Relaxed structures from a DFT study of these cases:
- the reaction Hf(NMe2)2* + Cl* + HNMe2(g) → Hf(NMe2)3* + HCl(g) at a top Hf atom (originally bonded to 4 O and 3 Cl) on chlorinated monoclinic HfO2(-111), with 9.2 Cl per nm²
- the reaction Hf(NMe2)3* + Cl* → Hf vacancy + HfCl(NMe2)3(g) at a top Hf atom (originally bonded to 4 O and 3 Cl) on chlorinated monoclinic HfO2(-111), with 9.2 Cl per nm²
- the reaction Hf* + 4 Cl* → Hf vacancy + HfCl4(g) at a top Hf atom (originally bonded to 4 O and 3 Cl) on chlorinated monoclinic HfO2(-111), with 9.2 Cl per nm²
- the reaction Hf* + 4 Cl* + 3 HNMe2(g) → Hf vacancy + HfCl(NMe2)3(g) + 3 HCl(g) at a top Hf atom (originally bonded to 4 O and 3 Cl) on chlorinated monoclinic HfO2(-111), with 9.2 Cl per nm²
- a top Hf atom (originally bonded to 4 O and 3 Cl) carrying 2 NMe2 (the surface has 2 Cl fewer) on chlorinated monoclinic HfO2(-111), with 9.2 Cl per nm²
- a top Hf atom (originally bonded to 4 O and 3 Cl) carrying 3 NMe2 (the surface has 3 Cl fewer) on chlorinated monoclinic HfO2(-111), with 9.2 Cl per nm²

They can include metastable forms and reference structures, such as a clean host or a free molecule. Learned potentials proposed many of the starting structures, and made any amorphous part.

A slab (C6Cl21H18Hf36N3O60), relaxed in r2SCAN+rVV10 with the first 42 atoms held:
144
Lattice="11.8704 0 0 -4.9449 11.0328 0 0 0 30" pbc="T T F"
Cl 4.511 2.11 6
Cl -1.092 5.788 6.001
Cl 5.171 9.465 6
Cl -0.351 2.509 6.469
Cl 5.913 6.187 6.468
Cl 0.31 9.863 6.469
Cl 7.944 3.608 6.684
Cl 2.34 7.286 6.684
Cl -3.265 10.963 6.684
Cl 7.888 0.628 6.99
Cl 2.283 4.305 6.99
Cl -3.322 7.982 6.99
O 10.39 0.469 8.192
Hf 9.594 2.335 8.177
O 4.785 4.146 8.191
Hf 3.989 6.012 8.177
O -0.821 7.824 8.192
Hf -1.616 9.69 8.177
Hf 3.752 2.41 8.281
Hf -1.853 6.087 8.281
Hf 4.413 9.765 8.281
O 4.139 0.48 8.472
O -1.466 4.158 8.473
O 4.799 7.835 8.473
Hf 6.124 0.074 8.667
Hf 0.519 3.752 8.666
Hf 6.784 7.429 8.666
O 1.78 2.051 8.759
O 8.045 5.729 8.76
O 2.44 9.406 8.759
Hf 0.452 0.42 8.874
Hf 6.717 4.098 8.874
Hf 1.112 7.775 8.874
O 5.896 2.092 9.122
O 0.29 5.77 9.121
O 6.556 9.447 9.121
O -0.585 2.196 9.509
O 5.681 5.873 9.509
O 0.076 9.551 9.509
O 8.383 2.891 9.671
O 2.777 6.569 9.671
O -2.828 10.246 9.671
O 3.752 2.925 10.373
O -1.833 6.601 10.374
O 4.427 10.258 10.413
O 6.617 0.192 10.734
O 1.014 3.872 10.74
O 7.287 7.553 10.768
O 0.219 0.284 10.986
O 6.499 3.947 10.994
O 0.899 7.668 10.979
Hf 5.442 2.032 11.236
Hf -0.148 5.734 11.279
Hf 6.087 9.361 11.315
O 4.187 0.425 11.466
O -1.386 4.077 11.49
O 4.86 7.753 11.48
Hf -0.279 2.3 11.613
Hf 8.547 3.444 11.649
Hf 0.375 9.682 11.624
Hf 5.992 5.974 11.677
Hf 2.921 7.175 11.727
Hf -2.694 10.847 11.662
O 9.68 1.65 11.842
O -1.555 9.083 11.819
Hf 2.768 3.788 11.939
O 4.04 5.366 11.866
Hf 8.412 0.038 11.983
Hf -2.779 7.435 11.957
O 8.162 5.43 12.237
O 1.726 1.833 12.297
O 2.38 9.209 12.311
O 7.21 1.878 12.509
O 1.628 5.628 12.525
O -3.977 9.307 12.524
O 4.474 2.844 12.84
O -1.036 6.654 12.831
O 5.12 10.135 12.973
O 6.179 6.217 13.595
O -0.207 2.771 13.691
O 8.856 3.422 13.748
O 0.506 10.295 13.689
O 3.219 7.359 13.808
O -2.407 10.999 13.787
O 8.004 0.019 14.122
O 2.367 3.719 14.056
O -3.245 7.333 14.062
Hf 7.798 5.327 14.289
Hf 1.507 1.684 14.415
Hf 2.165 9.034 14.447
O 6.458 3.701 14.499
O 0.156 0.051 14.642
Hf 7.684 2.007 14.559
O 0.871 7.455 14.637
Hf -3.554 9.351 14.577
Hf 2.302 5.791 14.659
Hf 4.47 3.366 14.777
O -2.02 5.26 14.785
O -1.552 8.987 14.789
Hf -1.104 7.04 14.905
Hf 5.07 10.636 15.069
Hf -1.385 3.416 15.152
Hf -0.775 10.813 15.15
O 9.572 1.566 15.304
O 3.385 1.714 15.308
O 4.005 5.112 15.392
Cl 6.348 8.383 15.684
O 3.641 9.297 15.792
Cl 0.309 5.135 16.19
Cl 5.92 1.576 16.34
Cl 0.403 2.244 16.65
Cl 8.355 3.817 16.713
Cl 0.739 9.556 16.693
Cl -2.678 10.514 16.839
H 5.445 6.072 17.014
Cl -2.202 7.174 17.124
Cl 2.568 6.813 17.165
H 8.388 0.809 17.515
N 5.193 10.626 17.466
Hf 4.05 8.739 17.796
H 9.882 1.666 17.891
H 7.001 6.311 17.857
C 9.356 0.716 18.013
C 5.911 6.251 17.985
H 6.994 9.655 18.038
H 0.068 0.373 18.304
C 6.381 10.503 18.331
H 5.701 5.371 18.612
N 5.383 7.452 18.605
H 6.936 0.065 18.884
H 9.17 0.575 19.084
N 2.899 9.253 19.377
H 6.072 10.36 19.375
C 1.96 10.325 19.648
H 0.931 9.941 19.685
C 5.943 7.631 19.932
H 7.029 7.794 19.888
H 3.355 7.341 20.177
H 1.67 7.833 20.343
C 2.706 8.195 20.37
H 5.497 8.487 20.442
H 5.767 6.742 20.556
H 2.173 10.794 20.619
H 2.911 8.565 21.384

A slab (C6Cl21H18Hf36N3O60), relaxed in r2SCAN+rVV10 with the first 42 atoms held:
144
Lattice="11.8704 0 0 -4.9449 11.0328 0 0 0 30" pbc="T T F"
Cl 4.511 2.11 6
Cl -1.092 5.788 6.001
Cl 5.171 9.465 6
Cl -0.351 2.509 6.469
Cl 5.913 6.187 6.468
Cl 0.31 9.863 6.469
Cl 7.944 3.608 6.684
Cl 2.34 7.286 6.684
Cl -3.265 10.963 6.684
Cl 7.888 0.628 6.99
Cl 2.283 4.305 6.99
Cl -3.322 7.982 6.99
O 10.39 0.469 8.192
Hf 9.594 2.335 8.177
O 4.785 4.146 8.191
Hf 3.989 6.012 8.177
O -0.821 7.824 8.192
Hf -1.616 9.69 8.177
Hf 3.752 2.41 8.281
Hf -1.853 6.087 8.281
Hf 4.413 9.765 8.281
O 4.139 0.48 8.472
O -1.466 4.158 8.473
O 4.799 7.835 8.473
Hf 6.124 0.074 8.667
Hf 0.519 3.752 8.666
Hf 6.784 7.429 8.666
O 1.78 2.051 8.759
O 8.045 5.729 8.76
O 2.44 9.406 8.759
Hf 0.452 0.42 8.874
Hf 6.717 4.098 8.874
Hf 1.112 7.775 8.874
O 5.896 2.092 9.122
O 0.29 5.77 9.121
O 6.556 9.447 9.121
O -0.585 2.196 9.509
O 5.681 5.873 9.509
O 0.076 9.551 9.509
O 8.383 2.891 9.671
O 2.777 6.569 9.671
O -2.828 10.246 9.671
O 3.754 2.924 10.372
O -1.833 6.603 10.376
O 4.427 10.259 10.415
O 6.618 0.193 10.734
O 1.014 3.872 10.739
O 7.288 7.553 10.769
O 0.218 0.283 10.985
O 6.5 3.946 10.996
O 0.899 7.668 10.979
Hf 5.445 2.031 11.237
Hf -0.148 5.734 11.279
Hf 6.087 9.362 11.317
O 4.186 0.426 11.46
O -1.387 4.078 11.488
O 4.86 7.753 11.475
Hf -0.279 2.3 11.612
Hf 0.376 9.683 11.624
Hf 8.548 3.442 11.651
Hf 5.992 5.975 11.677
Hf 2.922 7.177 11.725
Hf -2.694 10.848 11.659
O 9.68 1.649 11.842
O -1.555 9.084 11.821
Hf 2.769 3.787 11.936
O 4.041 5.366 11.866
Hf 8.413 0.036 11.988
Hf -2.777 7.435 11.959
O 8.163 5.431 12.239
O 1.724 1.833 12.295
O 2.381 9.211 12.31
O 7.212 1.875 12.514
O 1.627 5.629 12.522
O -3.976 9.307 12.524
O 4.473 2.841 12.838
O -1.034 6.651 12.835
O 5.117 10.132 12.978
O 6.184 6.23 13.594
O -0.208 2.774 13.689
O 8.858 3.422 13.75
O 0.505 10.301 13.682
O 3.216 7.357 13.801
O -2.407 11.002 13.784
O 8.004 0.015 14.135
O 2.366 3.72 14.05
O -3.238 7.338 14.069
Hf 7.798 5.329 14.288
Hf 1.502 1.686 14.413
Hf 2.17 9.035 14.449
O 6.46 3.708 14.489
O 0.152 0.053 14.647
Hf 7.686 2.008 14.566
Hf 2.297 5.789 14.647
Hf -3.549 9.36 14.575
O 0.874 7.46 14.654
Hf 4.471 3.369 14.773
O -2.027 5.264 14.802
O -1.545 8.993 14.798
Hf -1.103 7.043 14.91
Hf 5.062 10.622 15.081
Hf -0.773 10.823 15.144
Hf -1.387 3.415 15.153
O 9.575 1.561 15.305
O 3.378 1.719 15.302
O 4.002 5.117 15.38
Cl 6.362 8.395 15.682
O 3.648 9.259 15.795
Cl 0.318 5.129 16.179
Cl 5.903 1.612 16.337
Cl 0.398 2.247 16.65
Cl 8.354 3.809 16.715
Cl 0.779 9.61 16.68
Cl -2.669 10.521 16.841
H 5.448 6.127 16.922
Cl 2.584 6.784 17.185
Cl -2.134 7.185 17.155
H 8.303 0.695 17.519
N 5.163 10.596 17.497
H 7.034 6.303 17.731
H 9.767 1.642 17.826
Hf 4.068 8.683 17.826
C 5.946 6.255 17.885
C 9.283 0.679 18.003
H 7.009 9.703 18.031
H 0.037 0.426 18.26
C 6.382 10.539 18.327
H 5.736 5.351 18.476
N 5.462 7.433 18.584
H 1.108 8.208 18.919
H 9.108 0.595 19.078
N 2.934 9.144 19.444
H 6.129 10.408 19.387
C 1.545 8.797 19.719
H 7.147 7.579 19.844
C 6.053 7.496 19.907
H 0.93 9.697 19.859
H 5.821 6.591 20.485
H 5.685 8.35 20.474
H 4.53 10.077 20.488
H 1.484 8.207 20.643
C 3.49 9.779 20.626
H 2.928 10.686 20.891
H 3.452 9.103 21.493

A slab (C6Cl21H18Hf36N3O60), relaxed in r2SCAN+rVV10 with the first 42 atoms held:
144
Lattice="11.8704 0 0 -4.9449 11.0328 0 0 0 30" pbc="T T F"
Cl 4.511 2.11 6
Cl -1.092 5.788 6.001
Cl 5.171 9.465 6
Cl -0.351 2.509 6.469
Cl 5.913 6.187 6.468
Cl 0.31 9.863 6.469
Cl 7.944 3.608 6.684
Cl 2.34 7.286 6.684
Cl -3.265 10.963 6.684
Cl 7.888 0.628 6.99
Cl 2.283 4.305 6.99
Cl -3.322 7.982 6.99
O 10.39 0.469 8.192
Hf 9.594 2.335 8.177
O 4.785 4.146 8.191
Hf 3.989 6.012 8.177
O -0.821 7.824 8.192
Hf -1.616 9.69 8.177
Hf 3.752 2.41 8.281
Hf -1.853 6.087 8.281
Hf 4.413 9.765 8.281
O 4.139 0.48 8.472
O -1.466 4.158 8.473
O 4.799 7.835 8.473
Hf 6.124 0.074 8.667
Hf 0.519 3.752 8.666
Hf 6.784 7.429 8.666
O 1.78 2.051 8.759
O 8.045 5.729 8.76
O 2.44 9.406 8.759
Hf 0.452 0.42 8.874
Hf 6.717 4.098 8.874
Hf 1.112 7.775 8.874
O 5.896 2.092 9.122
O 0.29 5.77 9.121
O 6.556 9.447 9.121
O -0.585 2.196 9.509
O 5.681 5.873 9.509
O 0.076 9.551 9.509
O 8.383 2.891 9.671
O 2.777 6.569 9.671
O -2.828 10.246 9.671
O 3.756 2.908 10.403
O -1.821 6.595 10.365
O 4.426 10.282 10.391
O 1.029 3.855 10.744
O 7.283 7.551 10.745
O 6.607 0.217 10.755
O 0.228 0.296 10.99
O 6.498 3.951 10.985
O 0.878 7.652 10.988
Hf -0.116 5.688 11.228
Hf 5.423 2.058 11.306
Hf 6.083 9.374 11.285
O 4.861 7.762 11.448
O 4.182 0.412 11.498
O -1.386 4.076 11.454
Hf -0.267 2.31 11.648
Hf 8.553 3.455 11.644
Hf 0.373 9.68 11.636
Hf 5.962 5.963 11.654
Hf 2.925 7.208 11.708
Hf -2.694 10.835 11.684
O 4.02 5.386 11.843
O 9.686 1.673 11.863
Hf -2.822 7.425 11.898
O -1.554 9.036 11.858
Hf 8.398 0.062 11.959
Hf 2.833 3.751 12.001
O 8.131 5.451 12.209
O 1.743 1.81 12.339
O 2.371 9.24 12.275
O 7.238 1.94 12.536
O 1.631 5.605 12.483
O -3.998 9.289 12.493
O -1.094 6.496 12.835
O 4.533 2.903 12.917
O 5.11 10.115 12.927
O 6.118 6.162 13.58
O -0.178 2.883 13.703
O 0.431 10.18 13.72
O 8.863 3.587 13.785
O 3.187 7.408 13.766
O -2.394 10.905 13.807
O -3.248 7.323 14.001
O 7.998 0.002 14.061
O 2.373 3.715 14.119
Hf 7.761 5.356 14.26
Hf 1.54 1.681 14.449
Hf 2.198 5.79 14.514
O 0.844 7.454 14.491
Hf 2.166 9.062 14.458
O 0.143 0.067 14.564
Hf 7.712 2.028 14.58
Hf -3.62 9.354 14.56
Hf -1.115 7.006 14.735
O 6.485 3.731 14.753
O 9.669 1.576 15.001
Hf 5.041 10.619 14.971
Hf 4.449 3.523 15.088
O -1.678 8.87 15.057
O 3.461 1.662 15.212
Hf -1.4 3.451 15.214
Hf -0.797 10.76 15.21
O -2.195 5.379 15.284
O 3.88 5.364 15.344
Cl 6.314 8.321 15.648
O 3.582 9.347 15.871
Cl 6.157 1.068 16.22
Cl 0.375 5.418 16.284
Cl 0.463 2.413 16.625
Cl 0.604 9.222 16.71
Cl -2.842 10.577 16.845
Cl 8.575 3.259 16.926
Cl 5.465 11.024 17.404
Cl 4.521 3.394 17.494
H 4.074 6.209 17.751
H 2.52 5.409 17.94
Hf 3.664 9.143 18.076
H 6.994 9.005 18.165
C 3.175 6.178 18.367
N 2.526 7.475 18.431
H 0.573 6.738 18.81
H 0.778 10.627 18.799
C 6.675 8.592 19.117
C 1.334 7.401 19.249
H 7.154 7.609 19.246
N 5.236 8.474 19.194
H 6.438 1.138 19.273
N 2.831 10.534 19.297
H 3.462 5.818 19.366
H 0.883 8.383 19.391
C 6.446 0.056 19.466
H 7.068 9.247 19.911
H 8.733 1.231 20.047
H 1.567 6.994 20.246
H 4.732 10.776 20.204
C 8.669 0.153 20.253
C 4.881 7.915 20.494
H 1.149 10.941 20.497
H 5.316 6.916 20.634
H 3.8 7.837 20.616
H 8.297 0.031 21.279
H 5.262 8.554 21.305

A slab (C6Cl21H18Hf36N3O60), relaxed in r2SCAN+rVV10 with the first 42 atoms held:
144
Lattice="11.8704 0 0 -4.9449 11.0328 0 0 0 30" pbc="T T F"
Cl 4.511 2.11 6
Cl -1.092 5.788 6.001
Cl 5.171 9.465 6
Cl -0.351 2.509 6.469
Cl 5.913 6.187 6.468
Cl 0.31 9.863 6.469
Cl 7.944 3.608 6.684
Cl 2.34 7.286 6.684
Cl -3.265 10.963 6.684
Cl 7.888 0.628 6.99
Cl 2.283 4.305 6.99
Cl -3.322 7.982 6.99
O 10.39 0.469 8.192
Hf 9.594 2.335 8.177
O 4.785 4.146 8.191
Hf 3.989 6.012 8.177
O -0.821 7.824 8.192
Hf -1.616 9.69 8.177
Hf 3.752 2.41 8.281
Hf -1.853 6.087 8.281
Hf 4.413 9.765 8.281
O 4.139 0.48 8.472
O -1.466 4.158 8.473
O 4.799 7.835 8.473
Hf 6.124 0.074 8.667
Hf 0.519 3.752 8.666
Hf 6.784 7.429 8.666
O 1.78 2.051 8.759
O 8.045 5.729 8.76
O 2.44 9.406 8.759
Hf 0.452 0.42 8.874
Hf 6.717 4.098 8.874
Hf 1.112 7.775 8.874
O 5.896 2.092 9.122
O 0.29 5.77 9.121
O 6.556 9.447 9.121
O -0.585 2.196 9.509
O 5.681 5.873 9.509
O 0.076 9.551 9.509
O 8.383 2.891 9.671
O 2.777 6.569 9.671
O -2.828 10.246 9.671
O 3.747 2.935 10.375
O -1.832 6.601 10.379
O 4.429 10.25 10.384
O 6.605 0.188 10.725
O 1.014 3.876 10.747
O 7.293 7.55 10.757
O 0.218 0.28 10.985
O 6.496 3.954 10.992
O 0.896 7.669 10.979
Hf 5.43 2.041 11.235
Hf -0.143 5.736 11.285
Hf 6.112 9.345 11.267
O 4.188 0.419 11.477
O -1.385 4.075 11.491
O 4.865 7.756 11.47
Hf -0.28 2.302 11.618
Hf 0.368 9.673 11.643
Hf 8.545 3.446 11.652
Hf 5.989 5.973 11.688
Hf 2.92 7.192 11.736
Hf -2.697 10.846 11.673
O 9.681 1.638 11.839
O -1.559 9.08 11.836
Hf 8.371 0.05 11.914
O 4.043 5.376 11.891
Hf 2.765 3.798 11.954
Hf -2.779 7.429 11.967
O 8.166 5.427 12.243
O 1.725 1.833 12.301
O 2.369 9.216 12.317
O 7.206 1.891 12.481
O 1.639 5.649 12.531
O -3.986 9.297 12.522
O 4.464 2.835 12.839
O -1.037 6.656 12.836
O 5.102 10.114 12.906
O 6.204 6.244 13.601
O -0.208 2.777 13.697
O 8.87 3.405 13.748
O 0.512 10.288 13.729
O 3.25 7.412 13.823
O -2.405 10.992 13.796
O 8.011 0.027 14.019
O 2.375 3.722 14.065
O -3.248 7.332 14.079
Hf 7.807 5.322 14.299
Hf 1.51 1.692 14.422
O 6.466 3.691 14.458
Hf 2.193 9.055 14.511
O 0.146 0.074 14.574
Hf 7.691 1.996 14.551
O 0.878 7.485 14.63
Hf -3.565 9.341 14.594
Hf 2.355 5.818 14.679
Hf 4.484 3.344 14.78
O -1.999 5.246 14.783
O -1.558 8.98 14.822
Hf 5.06 10.623 14.837
Hf -1.085 7.032 14.912
Hf -1.381 3.4 15.168
Hf -0.793 10.806 15.17
O 9.573 1.525 15.309
O 3.375 1.704 15.332
O 4.056 5.097 15.371
Cl 6.311 8.531 15.781
O 3.655 9.546 15.897
Cl 0.355 5.129 16.187
Cl 5.932 1.559 16.312
Cl 0.37 2.203 16.671
Cl 8.323 3.825 16.681
Cl 0.714 9.561 16.752
Cl -2.774 10.497 16.843
Cl 2.709 6.914 16.994
Cl -2.191 7.136 17.124
H 10.348 0.332 17.683
H 9.535 1.862 17.994
Hf 3.444 9.192 18.093
C 9.686 0.852 18.39
H 6.625 9.996 18.514
N 8.441 0.144 18.561
H 0.553 7.549 18.594
H 7.279 8.364 18.591
N 5.187 8.482 18.847
H 5.799 6.458 18.929
H 7.308 1.882 18.961
C 6.516 9.034 19.011
H 10.255 0.943 19.329
C 7.52 0.893 19.392
H 4.129 6.747 19.444
H 6.578 0.353 19.493
C 5.139 7.159 19.46
N 2.12 8.606 19.521
C 0.878 7.87 19.581
H 0.07 8.476 20.019
H 6.758 9.176 20.075
H 0.983 6.971 20.208
H 7.926 1.064 20.401
H 5.472 7.202 20.506
H 3.52 9.486 20.844
C 2.573 8.939 20.865
H 1.839 9.568 21.389
H 2.724 8.033 21.47

A slab (C6Cl21H18Hf36N3O60), relaxed in r2SCAN+rVV10 with the first 42 atoms held:
144
Lattice="11.8704 0 0 -4.9449 11.0328 0 0 0 30" pbc="T T F"
Cl 4.511 2.11 6
Cl -1.092 5.788 6.001
Cl 5.171 9.465 6
Cl -0.351 2.509 6.469
Cl 5.913 6.187 6.468
Cl 0.31 9.863 6.469
Cl 7.944 3.608 6.684
Cl 2.34 7.286 6.684
Cl -3.265 10.963 6.684
Cl 7.888 0.628 6.99
Cl 2.283 4.305 6.99
Cl -3.322 7.982 6.99
O 10.39 0.469 8.192
Hf 9.594 2.335 8.177
O 4.785 4.146 8.191
Hf 3.989 6.012 8.177
O -0.821 7.824 8.192
Hf -1.616 9.69 8.177
Hf 3.752 2.41 8.281
Hf -1.853 6.087 8.281
Hf 4.413 9.765 8.281
O 4.139 0.48 8.472
O -1.466 4.158 8.473
O 4.799 7.835 8.473
Hf 6.124 0.074 8.667
Hf 0.519 3.752 8.666
Hf 6.784 7.429 8.666
O 1.78 2.051 8.759
O 8.045 5.729 8.76
O 2.44 9.406 8.759
Hf 0.452 0.42 8.874
Hf 6.717 4.098 8.874
Hf 1.112 7.775 8.874
O 5.896 2.092 9.122
O 0.29 5.77 9.121
O 6.556 9.447 9.121
O -0.585 2.196 9.509
O 5.681 5.873 9.509
O 0.076 9.551 9.509
O 8.383 2.891 9.671
O 2.777 6.569 9.671
O -2.828 10.246 9.671
O 3.767 2.913 10.374
O -1.88 6.582 10.419
O 4.456 10.268 10.371
O 6.62 0.204 10.731
O 0.997 3.855 10.735
O 7.288 7.544 10.759
O 0.232 0.28 10.997
O 6.497 3.978 10.964
O 0.874 7.641 10.993
Hf 5.448 2.011 11.225
Hf -0.187 5.714 11.272
Hf 6.128 9.365 11.276
O 4.85 7.76 11.413
O 4.206 0.41 11.49
O -1.411 4.088 11.522
Hf -0.279 2.294 11.649
Hf 5.969 5.975 11.563
Hf 8.526 3.503 11.709
Hf 2.91 7.184 11.716
Hf 0.39 9.652 11.654
Hf -2.682 10.82 11.701
O 9.653 1.693 11.848
O 4.055 5.36 11.833
O -1.552 9.042 11.824
Hf 8.4 0.066 11.903
Hf 2.782 3.764 11.933
Hf -2.796 7.436 12.04
O 2.447 9.195 12.241
O 1.779 1.827 12.293
O 7.93 5.511 12.389
O 7.217 1.977 12.474
O 1.576 5.561 12.474
O -3.961 9.275 12.558
O 4.556 2.873 12.838
O -1.084 6.573 12.913
O 5.163 10.17 12.873
O -0.206 2.681 13.675
O 0.492 10.074 13.652
O 8.85 3.549 13.844
O 3.025 7.235 13.755
O -2.309 10.966 13.812
O 7.992 0.029 13.955
O 2.543 3.73 14.04
Cl 5.746 6.693 13.993
O -3.235 7.364 14.182
Hf 1.51 1.67 14.424
Hf 7.622 1.959 14.524
Hf 1.915 5.688 14.548
Hf 2.243 9.022 14.464
O 0.236 0.093 14.556
Hf 7.817 5.37 14.564
Hf -3.438 9.382 14.705
Hf 4.552 3.157 14.795
O 6.512 3.8 14.801
Hf 5.09 10.654 14.833
O 0.114 5.046 15.035
Hf -1.057 6.929 14.998
O 0.928 7.463 15.026
O -1.46 8.925 15.007
O 5.736 1.438 15.071
Hf -1.319 3.512 15.226
Hf -0.634 10.88 15.175
O 9.534 1.532 15.29
O 3.334 1.709 15.417
O -2.264 5.306 15.358
O 3.849 9.284 15.516
Cl 3.702 5.12 16.294
Cl 6.535 8.993 16.261
Cl 0.583 2.503 16.621
Cl 1.097 9.969 16.711
Cl 7.15 5.954 16.894
Cl -2.565 10.546 16.916
Cl 9.376 3.377 17.478
Cl -1.248 6.991 17.524
H 6.596 3.424 18.015
Hf 8.809 5.624 19.047
C 6.392 3.503 19.085
H 5.345 3.825 19.206
H 6.516 8.629 19.332
H 6.474 2.495 19.52
H 6.14 6.917 19.579
N 7.304 4.428 19.711
H -3.093 9.427 19.7
N 8.179 7.406 19.777
C 6.773 7.737 19.921
H -1.804 8.289 20.088
N -1.527 5.041 20.241
H 0.572 5.271 20.231
H -0.337 6.781 20.159
C -2.863 8.499 20.241
H -0.608 3.145 20.415
H 9.499 3.14 20.569
C -0.333 5.782 20.593
C -1.47 3.705 20.808
H 6.519 7.953 20.969
C 7.041 4.536 21.138
H 6.018 4.887 21.333
H -3.018 8.692 21.313
H 7.162 3.566 21.642
H 7.73 5.242 21.609
H -0.236 5.887 21.683
H -1.366 3.742 21.903

A slab (C6Cl21H18Hf36N3O60), relaxed in r2SCAN+rVV10 with the first 42 atoms held:
144
Lattice="11.8704 0 0 -4.9449 11.0328 0 0 0 30" pbc="T T F"
Cl 4.511 2.11 6
Cl -1.092 5.788 6.001
Cl 5.171 9.465 6
Cl -0.351 2.509 6.469
Cl 5.913 6.187 6.468
Cl 0.31 9.863 6.469
Cl 7.944 3.608 6.684
Cl 2.34 7.286 6.684
Cl -3.265 10.963 6.684
Cl 7.888 0.628 6.99
Cl 2.283 4.305 6.99
Cl -3.322 7.982 6.99
O 10.39 0.469 8.192
Hf 9.594 2.335 8.177
O 4.785 4.146 8.191
Hf 3.989 6.012 8.177
O -0.821 7.824 8.192
Hf -1.616 9.69 8.177
Hf 3.752 2.41 8.281
Hf -1.853 6.087 8.281
Hf 4.413 9.765 8.281
O 4.139 0.48 8.472
O -1.466 4.158 8.473
O 4.799 7.835 8.473
Hf 6.124 0.074 8.667
Hf 0.519 3.752 8.666
Hf 6.784 7.429 8.666
O 1.78 2.051 8.759
O 8.045 5.729 8.76
O 2.44 9.406 8.759
Hf 0.452 0.42 8.874
Hf 6.717 4.098 8.874
Hf 1.112 7.775 8.874
O 5.896 2.092 9.122
O 0.29 5.77 9.121
O 6.556 9.447 9.121
O -0.585 2.196 9.509
O 5.681 5.873 9.509
O 0.076 9.551 9.509
O 8.383 2.891 9.671
O 2.777 6.569 9.671
O -2.828 10.246 9.671
O 3.765 2.926 10.358
O -1.876 6.591 10.422
O 4.449 10.287 10.388
O 6.621 0.19 10.729
O 0.994 3.858 10.726
O 7.289 7.546 10.763
O 0.236 0.273 10.994
O 6.494 3.987 10.965
O 0.882 7.648 10.998
Hf 5.466 2.005 11.231
Hf -0.191 5.705 11.272
Hf 6.108 9.375 11.279
O 4.847 7.763 11.402
O 4.209 0.405 11.485
O -1.417 4.086 11.52
Hf -0.272 2.288 11.608
Hf 5.973 5.977 11.57
Hf 8.504 3.48 11.72
Hf 2.912 7.198 11.717
Hf 0.399 9.653 11.656
Hf -2.671 10.812 11.692
O -1.548 9.034 11.828
Hf 8.385 0.101 11.947
O 9.674 1.696 11.857
Hf 2.786 3.769 11.912
O 4.06 5.373 11.858
Hf -2.797 7.428 12.04
O 1.783 1.819 12.284
O 2.464 9.214 12.268
O 7.218 1.968 12.448
O 7.944 5.51 12.399
O 1.577 5.572 12.463
O -3.952 9.264 12.577
O 4.505 2.863 12.799
O -1.098 6.546 12.928
O 5.168 10.183 12.89
O -0.144 2.75 13.617
O 0.505 10.056 13.651
O 3.024 7.25 13.761
O -2.297 10.978 13.805
O 8.844 3.538 13.852
O 8.028 0.088 14.025
O 2.528 3.734 14.033
Cl 5.8 6.777 13.985
O -3.202 7.328 14.227
Hf 1.54 1.678 14.411
Hf 1.92 5.707 14.534
Hf 2.249 9.037 14.484
O 0.259 0.106 14.562
O 6.45 3.872 14.629
Hf 7.838 5.359 14.566
Hf 7.618 1.997 14.713
Hf 4.537 3.163 14.747
Hf -3.418 9.381 14.693
Hf 5.11 10.666 14.843
O 5.665 1.436 14.893
O 0.108 5.07 15.007
Hf -1.075 6.901 15.006
O 0.919 7.469 15.048
O -1.451 8.921 14.971
Hf -1.273 3.477 15.086
Hf -0.632 10.894 15.154
O 9.7 1.577 15.274
O 3.304 1.729 15.446
O -2.273 5.213 15.492
O 3.871 9.285 15.526
Cl 3.698 5.139 16.27
Cl 6.582 9.002 16.302
Cl 0.469 2.547 16.648
Cl 1.097 10.016 16.703
Cl 7.118 5.884 16.934
Cl -2.55 10.549 16.903
Cl 7.642 2.486 17.096
Cl -1.416 7.156 17.522
H 5.075 7.271 18.003
Hf 8.262 6.954 19.06
C 5.024 7.23 19.09
H 4.343 6.411 19.369
H 4.564 8.166 19.442
H -1.309 9.942 19.585
H -3.633 10.717 19.636
N 6.334 7.044 19.67
N -3.007 8.713 19.874
H 6.936 9.557 19.947
H -0.944 8.27 20.007
H 8.638 3.334 20.081
H 7.209 4.371 20.06
N 9.045 5.403 20.07
H -1.008 4.348 20.2
H -0.85 6.106 20.248
C -1.641 9.087 20.192
C -3.904 9.811 20.196
C 8.219 4.273 20.464
C -1.473 5.272 20.571
C 6.252 7.006 21.125
H -1.551 9.374 21.249
H -3.855 10.062 21.266
H 5.628 6.169 21.467
H 5.82 7.934 21.526
H 8.147 4.188 21.558
H 7.243 6.887 21.576
H -1.451 5.236 21.67
